Relaxed point defects in In2WO6 (P212121)

Each is one defect in a periodic cell, named by the atoms that it adds and removes. Nearby atoms may have rearranged, and its site needn't be the most stable one. Unless it was free, the lattice is the bulk crystal's, which may come from another functional.

One interstitial Fe atom (FeIn32O96W16, charge +4, atomic moments summing to 3.9 μB), loosely relaxed in r2SCAN:
145
Lattice="9.6609 0 0 4.8304 -8.9219 0 0 0 -20.5362" pbc="T T T"
O 11.032 -4.639 -20.253
O 10.691 -7.489 -20.15
O 6.205 -4.727 -20.241
O 5.886 -7.599 -20.095
O 5.974 -1.347 -20.126
O 1.033 -1.37 -20.001
W 14.45 -8.885 -19.408
In 4.85 -3.367 -19.393
W 4.908 -0.019 -19.439
In 9.716 -3.3 -19.342
In 7.363 -6.355 -19.233
In 12.08 -6.277 -19.149
O 3.977 -1.548 -18.677
O 13.482 -7.631 -18.295
O 8.698 -1.489 -18.309
O 8.459 -7.817 -18.25
O 3.491 -4.567 -18.225
O 8.432 -4.621 -18.206
O 10.731 -8.616 -17.788
O 6.214 -3.143 -17.621
O 10.994 -2.918 -17.526
O 0.96 -0.073 -17.505
O 6.197 -5.894 -17.396
O 10.98 -5.739 -17.411
In 2.794 -1.121 -17.096
In 6.91 -1.277 -16.999
W 7.239 -4.518 -16.754
Fe 9.69 -1.504 -16.686
W 2.455 -4.357 -16.638
In 9.657 -7.173 -16.462
In 4.708 -7.251 -16.354
O 3.534 -2.894 -16.071
O 8.503 -2.814 -16.075
O 8.315 -0.042 -15.785
O 3.52 -5.625 -15.706
O 8.341 -5.642 -15.671
O 8.333 -8.765 -15.629
O 1.108 -1.341 -15.256
O 6.25 -4.226 -15.158
O 10.998 -4.344 -15.104
O 6.04 -1.219 -15.082
O 6.114 -7.416 -14.776
O 11.027 -7.429 -14.824
In 4.792 -2.794 -14.334
In 9.624 -2.911 -14.185
W 11.993 -8.906 -14.067
W 7.254 -8.745 -14.041
In 12.008 -5.736 -13.752
In 7.133 -5.626 -13.765
O 3.327 -1.412 -13.506
O 8.261 -1.406 -13.412
O 13.108 -7.586 -13.283
O 8.265 -7.54 -13.165
O 3.755 -4.331 -13.118
O 8.56 -4.347 -13.018
O 1.222 -0.221 -12.638
O 6.065 -0.187 -12.584
O 5.881 -3.237 -12.516
O 10.758 -3.309 -12.447
O 5.816 -5.995 -12.208
O 10.645 -6.029 -12.175
In 2.374 -1.891 -11.625
In 7.225 -1.944 -11.593
In 4.792 -7.789 -11.499
W 4.777 -4.532 -11.478
In 9.68 -7.798 -11.35
W 9.652 -4.58 -11.398
O 3.707 -5.891 -10.772
O 8.552 -5.917 -10.709
O 3.743 -3.151 -10.677
O 8.603 -3.174 -10.635
O 3.466 -0.235 -10.585
O 8.305 -0.235 -10.579
O 5.946 -4.268 -10.011
O 10.793 -4.306 -9.945
O 1.289 -1.323 -9.898
O 6.128 -1.308 -9.896
O 6.116 -7.52 -9.756
O 10.98 -7.507 -9.677
W 7.184 -8.887 -9.016
W 12.072 -8.912 -8.993
In 7.208 -5.623 -8.962
In 12.094 -5.647 -8.936
In 4.823 -2.58 -8.892
In 9.672 -2.593 -8.868
O 8.256 -7.458 -8.367
O 13.131 -7.471 -8.356
O 3.446 -1.262 -8.054
O 3.753 -4.278 -7.979
O 8.57 -4.288 -7.972
O 8.294 -1.276 -8.026
O 1.306 -0.192 -7.436
O 6.159 -0.206 -7.425
O 10.738 -5.854 -7.265
O 5.903 -5.849 -7.267
O 5.926 -3.097 -7.13
O 10.759 -3.105 -7.122
In 9.641 -7.664 -6.795
In 4.815 -7.649 -6.747
W 4.822 -4.5 -6.396
W 9.642 -4.524 -6.405
In 2.426 -1.71 -6.159
In 7.252 -1.709 -6.121
O 3.743 -5.979 -5.814
O 8.567 -5.988 -5.819
O 3.743 -0.113 -5.462
O 8.577 -3.251 -5.433
O 3.735 -3.248 -5.434
O 8.582 -0.107 -5.422
O 5.918 -7.676 -4.792
O 10.746 -7.695 -4.84
O 5.924 -4.555 -4.822
O 10.758 -4.572 -4.83
O 1.143 -1.473 -4.44
O 5.944 -1.499 -4.436
In 12.083 -6.151 -4.161
In 7.262 -6.116 -4.157
W 0.037 -0.034 -3.889
W 4.838 -0.031 -3.921
In 9.726 -3.182 -3.554
In 4.838 -3.18 -3.528
O 8.541 -7.553 -3.167
O 13.357 -7.579 -3.125
O 3.776 -1.369 -2.986
O 8.627 -1.404 -2.997
O 3.58 -4.688 -2.801
O 8.402 -4.622 -2.794
O 10.73 -8.687 -2.299
O 5.863 -8.699 -2.219
O 6.296 -5.719 -2.224
O 11.063 -5.687 -2.25
O 6.22 -3.006 -1.921
O 11.078 -2.971 -1.932
In 9.653 -6.993 -1.465
In 4.828 -6.925 -1.477
In 7.216 -1.157 -1.453
W 2.456 -4.406 -1.276
W 7.33 -4.383 -1.261
In 2.421 -1.134 -1.337
O 3.545 -3.023 -0.557
O 8.342 -2.998 -0.467
O 3.536 -5.784 -0.354
O 8.438 -5.724 -0.364
O 8.503 -8.675 -0.284
O 13.248 -8.816 -0.192

One interstitial Fe atom (FeIn32O96W16, atomic moments summing to 3.9 μB), loosely relaxed in r2SCAN:
145
Lattice="9.6609 0 0 4.8304 -8.9219 0 0 0 -20.5362" pbc="T T T"
O 6.182 -4.669 -20.301
O 10.678 -7.603 -20.223
O 10.983 -4.674 -20.236
O 5.879 -7.369 -20.086
O 1.113 -1.387 -20.063
O 5.937 -1.384 -20.062
In 9.671 -3.27 -19.314
In 4.882 -3.159 -19.313
W 4.845 -0.052 -19.308
W 9.681 -0.05 -19.293
In 7.513 -6.371 -19.22
In 11.821 -6.385 -19.09
Fe 4.834 -5.774 -19.146
O 3.792 -1.463 -18.596
O 8.627 -1.489 -18.606
O 13.438 -7.463 -18.283
O 8.638 -7.713 -18.217
O 3.455 -4.673 -18.207
O 8.37 -4.639 -18.244
O 10.804 -8.713 -17.763
O 5.886 -8.722 -17.691
O 6.199 -3.063 -17.56
O 11.009 -3.073 -17.552
O 6.12 -5.807 -17.532
O 10.876 -5.815 -17.326
In 2.402 -1.25 -17.005
In 7.283 -1.252 -17.015
W 7.28 -4.397 -16.684
W 2.393 -4.392 -16.642
In 4.801 -7.242 -16.37
In 9.643 -7.276 -16.346
O 8.352 -2.967 -16.061
O 3.491 -2.928 -16.049
O 8.319 -8.847 -15.675
O 13.146 -8.826 -15.68
O 3.487 -5.675 -15.689
O 8.273 -5.724 -15.734
O 6.135 -4.382 -15.133
O 10.963 -4.365 -15.06
O 1.293 -1.226 -15.079
O 6.146 -1.235 -15.105
O 6.134 -7.421 -14.731
O 10.961 -7.429 -14.7
In 4.825 -2.789 -14.4
In 9.659 -2.785 -14.364
W 7.201 -8.894 -14.107
W 12.039 -8.897 -14.11
In 7.194 -5.728 -13.792
In 12.05 -5.74 -13.776
O 3.49 -1.378 -13.392
O 8.32 -1.39 -13.393
O 13.12 -7.566 -13.226
O 8.28 -7.548 -13.236
O 3.735 -4.292 -13.088
O 8.569 -4.311 -13.097
O 6.12 -0.214 -12.551
O 5.883 -3.229 -12.517
O 10.704 -3.215 -12.486
O 1.291 -0.2 -12.547
O 5.838 -5.969 -12.193
O 10.677 -5.969 -12.185
In 2.411 -1.896 -11.625
In 7.232 -1.906 -11.628
In 4.806 -7.78 -11.514
In 9.632 -7.783 -11.531
W 4.806 -4.52 -11.509
W 9.634 -4.526 -11.505
O 3.722 -5.882 -10.772
O 8.55 -5.887 -10.771
O 3.745 -3.158 -10.648
O 8.564 -3.168 -10.647
O 8.345 -0.229 -10.55
O 3.516 -0.224 -10.549
O 5.943 -4.261 -9.996
O 10.769 -4.265 -9.991
O 1.329 -1.332 -9.877
O 6.161 -1.337 -9.876
O 6.139 -7.521 -9.759
O 10.968 -7.524 -9.767
W 7.218 -8.883 -9.023
W 12.045 -8.881 -9.03
In 7.236 -5.618 -9.001
In 12.068 -5.616 -9.001
In 4.826 -2.596 -8.893
In 9.654 -2.595 -8.899
O 8.27 -7.439 -8.354
O 13.099 -7.437 -8.358
O 3.727 -4.278 -7.971
O 8.56 -4.281 -7.975
O 3.477 -1.255 -8.038
O 8.31 -1.251 -8.038
O 1.331 -0.181 -7.439
O 6.161 -0.181 -7.442
O 5.887 -5.846 -7.3
O 10.722 -5.848 -7.304
O 5.92 -3.097 -7.13
O 10.757 -3.099 -7.138
In 4.8 -7.663 -6.763
In 9.637 -7.66 -6.76
W 4.815 -4.515 -6.399
W 9.648 -4.513 -6.404
In 2.438 -1.7 -6.156
In 7.271 -1.695 -6.159
O 3.733 -5.98 -5.807
O 8.568 -5.977 -5.812
O 3.762 -0.12 -5.454
O 3.738 -3.254 -5.429
O 8.581 -3.244 -5.447
O 8.592 -0.114 -5.446
O 5.933 -7.699 -4.846
O 10.762 -7.701 -4.833
O 5.918 -4.573 -4.839
O 10.762 -4.578 -4.843
O 1.126 -1.522 -4.474
O 5.942 -1.529 -4.492
In 7.252 -6.155 -4.133
In 12.092 -6.151 -4.119
W 0.057 -0.057 -3.884
W 4.883 -0.074 -3.892
In 4.85 -3.214 -3.502
In 9.705 -3.21 -3.519
O 8.562 -7.59 -3.168
O 13.402 -7.578 -3.152
O 3.784 -1.389 -2.983
O 8.635 -1.387 -2.998
O 8.359 -4.662 -2.87
O 3.559 -4.691 -2.783
O 10.776 -8.758 -2.313
O 5.944 -8.728 -2.306
O 6.225 -5.735 -2.243
O 11.08 -5.746 -2.23
O 6.249 -2.946 -1.956
O 11.077 -2.991 -1.93
In 9.654 -7.044 -1.457
In 4.818 -7.036 -1.413
W 7.288 -4.401 -1.28
In 2.432 -1.155 -1.284
In 7.314 -1.14 -1.294
W 2.455 -4.417 -1.216
O 3.53 -3.026 -0.511
O 8.358 -3.009 -0.542
O 8.448 -5.722 -0.413
O 13.389 -8.664 -0.277
O 3.564 -5.751 -0.25
O 8.508 -8.678 -0.245

One interstitial Fe atom (FeIn32O96W16, charge +1, atomic moments summing to 3 μB), loosely relaxed in r2SCAN:
145
Lattice="9.6609 0 0 4.8304 -8.9219 0 0 0 -20.5362" pbc="T T T"
O 6.157 -4.687 -20.257
O 11.016 -4.666 -20.243
O 5.888 -7.601 -20.137
O 10.721 -7.559 -20.124
O 1.091 -1.417 -20.068
O 5.931 -1.367 -20.069
In 4.845 -3.247 -19.471
In 9.664 -3.299 -19.386
W 9.673 -0.08 -19.309
W 4.84 -0.021 -19.311
In 7.232 -6.352 -19.175
In 12.144 -6.344 -19.195
O 3.821 -1.497 -18.628
O 8.63 -1.522 -18.613
O 8.581 -7.675 -18.276
O 13.433 -7.693 -18.279
O 8.433 -4.679 -18.252
O 3.576 -4.593 -18.242
O 5.924 -8.819 -17.718
O 10.734 -8.772 -17.706
O 6.187 -3.151 -17.648
O 11.015 -3.087 -17.585
O 10.98 -5.87 -17.417
O 6.172 -5.883 -17.334
In 2.499 -1.276 -17
In 7.227 -1.307 -17.043
Fe 4.877 -4.422 -16.659
W 7.479 -4.445 -16.663
W 11.926 -4.432 -16.679
In 4.829 -7.44 -16.394
In 9.663 -7.34 -16.401
O 3.566 -2.979 -16.014
O 8.401 -2.958 -16.048
O 3.553 -5.755 -15.754
O 8.336 -8.853 -15.657
O 8.391 -5.734 -15.671
O 8.316 -0.01 -15.687
O 10.987 -4.37 -15.083
O 6.175 -4.327 -15.077
O 1.343 -1.246 -15.097
O 6.135 -1.245 -15.107
O 6.14 -7.416 -14.719
O 11.012 -7.414 -14.75
In 9.683 -2.725 -14.314
In 4.841 -2.689 -14.234
W 7.206 -8.866 -14.086
W 12.037 -8.9 -14.113
In 12.107 -5.752 -13.773
In 7.189 -5.71 -13.737
O 8.311 -1.384 -13.368
O 3.489 -1.344 -13.327
O 13.135 -7.583 -13.236
O 8.282 -7.538 -13.218
O 3.76 -4.29 -13.082
O 8.605 -4.3 -13.109
O 1.269 -0.207 -12.557
O 6.103 -0.218 -12.575
O 5.92 -3.244 -12.462
O 10.737 -3.219 -12.493
O 5.829 -5.979 -12.16
O 10.693 -5.973 -12.202
In 2.394 -1.888 -11.588
In 7.244 -1.892 -11.593
In 4.804 -7.788 -11.493
In 9.64 -7.782 -11.507
W 4.801 -4.528 -11.461
W 9.651 -4.533 -11.505
O 3.706 -5.883 -10.758
O 8.557 -5.879 -10.773
O 8.588 -3.165 -10.654
O 3.751 -3.147 -10.637
O 3.499 -0.207 -10.534
O 8.331 -0.218 -10.537
O 5.937 -4.264 -9.964
O 10.782 -4.257 -9.994
O 1.309 -1.315 -9.86
O 6.141 -1.317 -9.871
O 10.96 -7.512 -9.753
O 6.126 -7.507 -9.738
W 7.207 -8.869 -9.006
W 12.035 -8.873 -9.006
In 7.239 -5.614 -8.986
In 12.054 -5.611 -8.979
In 4.817 -2.573 -8.873
In 9.644 -2.589 -8.889
O 8.262 -7.427 -8.341
O 13.086 -7.431 -8.342
O 3.721 -4.269 -7.967
O 8.556 -4.273 -7.972
O 8.288 -1.251 -8.028
O 3.46 -1.242 -8.019
O 1.318 -0.168 -7.421
O 6.144 -0.173 -7.427
O 5.885 -5.831 -7.285
O 10.713 -5.837 -7.283
O 5.915 -3.085 -7.119
O 10.742 -3.088 -7.124
In 4.797 -7.643 -6.756
In 9.624 -7.647 -6.749
W 4.804 -4.501 -6.396
W 9.635 -4.502 -6.395
In 2.416 -1.68 -6.137
In 7.247 -1.681 -6.137
O 3.723 -5.967 -5.805
O 8.552 -5.966 -5.803
O 3.729 -3.231 -5.439
O 8.556 -3.234 -5.44
O 3.739 -0.091 -5.43
O 8.567 -0.09 -5.436
O 5.913 -7.686 -4.827
O 10.747 -7.687 -4.827
O 5.905 -4.561 -4.824
O 10.735 -4.562 -4.826
O 1.092 -1.5 -4.465
O 5.93 -1.499 -4.458
In 7.237 -6.144 -4.135
In 12.069 -6.146 -4.136
W 0.019 -0.032 -3.876
W 4.852 -0.033 -3.869
In 4.84 -3.182 -3.519
In 9.666 -3.18 -3.526
O 8.559 -7.551 -3.135
O 13.387 -7.554 -3.133
O 3.763 -1.369 -2.99
O 8.591 -1.371 -2.989
O 3.494 -4.64 -2.852
O 8.338 -4.647 -2.839
O 5.921 -8.73 -2.293
O 10.75 -8.724 -2.286
O 6.201 -5.731 -2.236
O 11.025 -5.726 -2.23
O 6.204 -2.982 -1.916
O 11.025 -2.977 -1.926
In 4.825 -7.049 -1.375
In 9.644 -7.04 -1.373
W 2.419 -4.417 -1.281
W 7.265 -4.427 -1.27
In 2.421 -1.141 -1.301
In 7.256 -1.145 -1.3
O 3.51 -3.012 -0.592
O 8.34 -3.034 -0.552
O 8.352 -5.754 -0.366
O 3.541 -5.738 -0.389
O 8.524 -8.695 -0.27
O 13.357 -8.708 -0.265

One interstitial Fe atom (FeIn32O96W16, charge +3, atomic moments summing to 4.8 μB), loosely relaxed in r2SCAN:
145
Lattice="9.6609 0 0 4.8304 -8.9219 0 0 0 -20.5362" pbc="T T T"
O 6.177 -4.668 -20.212
O 11.038 -4.673 -20.211
O 5.858 -7.589 -20.126
O 10.708 -7.556 -20.119
O 1.093 -1.392 -20.078
O 5.924 -1.368 -20.065
In 9.677 -3.26 -19.509
In 4.831 -3.236 -19.509
W 9.671 -0.066 -19.309
W 4.836 -0.017 -19.333
In 7.225 -6.362 -19.178
In 12.168 -6.359 -19.221
O 3.84 -1.512 -18.599
O 8.658 -1.545 -18.59
O 8.59 -7.672 -18.259
O 13.43 -7.698 -18.252
O 3.601 -4.598 -18.188
O 8.478 -4.631 -18.25
O 5.935 -8.808 -17.719
O 10.753 -8.784 -17.722
O 6.214 -3.206 -17.551
O 11.01 -3.107 -17.602
O 10.981 -5.895 -17.402
O 6.21 -5.834 -17.313
In 2.509 -1.267 -16.997
In 7.244 -1.301 -17.039
Fe 4.904 -4.431 -16.705
W 11.814 -4.449 -16.682
W 7.65 -4.458 -16.647
In 4.847 -7.468 -16.371
In 9.7 -7.464 -16.38
O 3.585 -3.067 -16.044
O 8.472 -2.973 -16.01
O 3.588 -5.671 -15.802
O 8.463 -5.76 -15.691
O 8.319 -0.018 -15.676
O 8.349 -8.896 -15.643
O 6.207 -4.325 -15.179
O 10.972 -4.357 -15.085
O 1.349 -1.232 -15.116
O 6.141 -1.238 -15.119
O 11.042 -7.381 -14.757
O 6.18 -7.381 -14.734
In 4.848 -2.675 -14.227
In 9.713 -2.651 -14.222
W 7.219 -8.854 -14.059
W 12.043 -8.896 -14.086
In 7.166 -5.676 -13.698
In 12.115 -5.748 -13.733
O 8.295 -1.369 -13.34
O 3.479 -1.34 -13.328
O 13.145 -7.58 -13.242
O 8.277 -7.529 -13.219
O 3.787 -4.294 -13.114
O 8.633 -4.304 -13.141
O 1.245 -0.22 -12.586
O 6.078 -0.213 -12.595
O 5.957 -3.284 -12.507
O 10.779 -3.239 -12.49
O 5.815 -6.001 -12.16
O 10.687 -5.985 -12.199
In 2.391 -1.881 -11.563
In 7.21 -1.906 -11.57
In 4.8 -7.799 -11.463
In 9.64 -7.781 -11.474
W 4.799 -4.532 -11.453
W 9.654 -4.541 -11.491
O 3.7 -5.87 -10.769
O 8.548 -5.871 -10.782
O 8.607 -3.156 -10.68
O 3.781 -3.133 -10.665
O 8.3 -0.218 -10.552
O 3.474 -0.201 -10.548
O 5.955 -4.259 -9.989
O 10.788 -4.263 -10.001
O 1.284 -1.3 -9.869
O 6.111 -1.306 -9.877
O 6.114 -7.499 -9.731
O 10.951 -7.501 -9.741
W 7.196 -8.866 -8.995
W 12.027 -8.872 -9.001
In 7.23 -5.615 -8.971
In 12.046 -5.614 -8.958
In 4.815 -2.57 -8.861
In 9.64 -2.586 -8.885
O 8.259 -7.429 -8.352
O 13.086 -7.434 -8.354
O 3.728 -4.27 -7.982
O 8.558 -4.273 -7.981
O 8.272 -1.254 -8.039
O 3.44 -1.247 -8.03
O 1.308 -0.168 -7.419
O 6.132 -0.175 -7.428
O 5.883 -5.834 -7.279
O 10.712 -5.838 -7.27
O 5.915 -3.092 -7.118
O 10.736 -3.09 -7.122
In 4.789 -7.64 -6.762
In 9.617 -7.644 -6.757
W 4.801 -4.505 -6.398
W 9.628 -4.501 -6.395
In 2.407 -1.686 -6.136
In 7.238 -1.686 -6.14
O 3.714 -5.968 -5.816
O 8.545 -5.968 -5.812
O 3.723 -3.235 -5.446
O 8.546 -3.238 -5.44
O 3.728 -0.092 -5.434
O 8.557 -0.093 -5.443
O 5.898 -7.686 -4.823
O 10.733 -7.685 -4.823
O 5.896 -4.568 -4.817
O 10.723 -4.565 -4.815
O 1.087 -1.498 -4.453
O 5.928 -1.491 -4.451
In 12.06 -6.146 -4.152
In 7.231 -6.149 -4.15
W 4.842 -0.029 -3.884
W 9.665 -0.034 -3.893
In 4.835 -3.172 -3.539
In 9.648 -3.178 -3.532
O 8.536 -7.553 -3.132
O 13.362 -7.557 -3.138
O 3.75 -1.375 -3.001
O 8.577 -1.373 -2.995
O 8.334 -4.655 -2.823
O 3.495 -4.635 -2.845
O 5.894 -8.726 -2.285
O 10.718 -8.72 -2.272
O 6.196 -5.735 -2.215
O 11.037 -5.734 -2.209
O 6.178 -2.996 -1.905
O 11.002 -2.993 -1.908
In 4.797 -7.06 -1.394
In 9.621 -7.029 -1.386
W 2.422 -4.416 -1.299
W 7.241 -4.433 -1.284
In 2.412 -1.134 -1.344
In 7.241 -1.138 -1.329
O 3.489 -2.992 -0.591
O 8.32 -3.012 -0.577
O 3.569 -5.712 -0.377
O 8.501 -8.697 -0.252
O 8.349 -5.74 -0.343
O 13.329 -8.706 -0.233
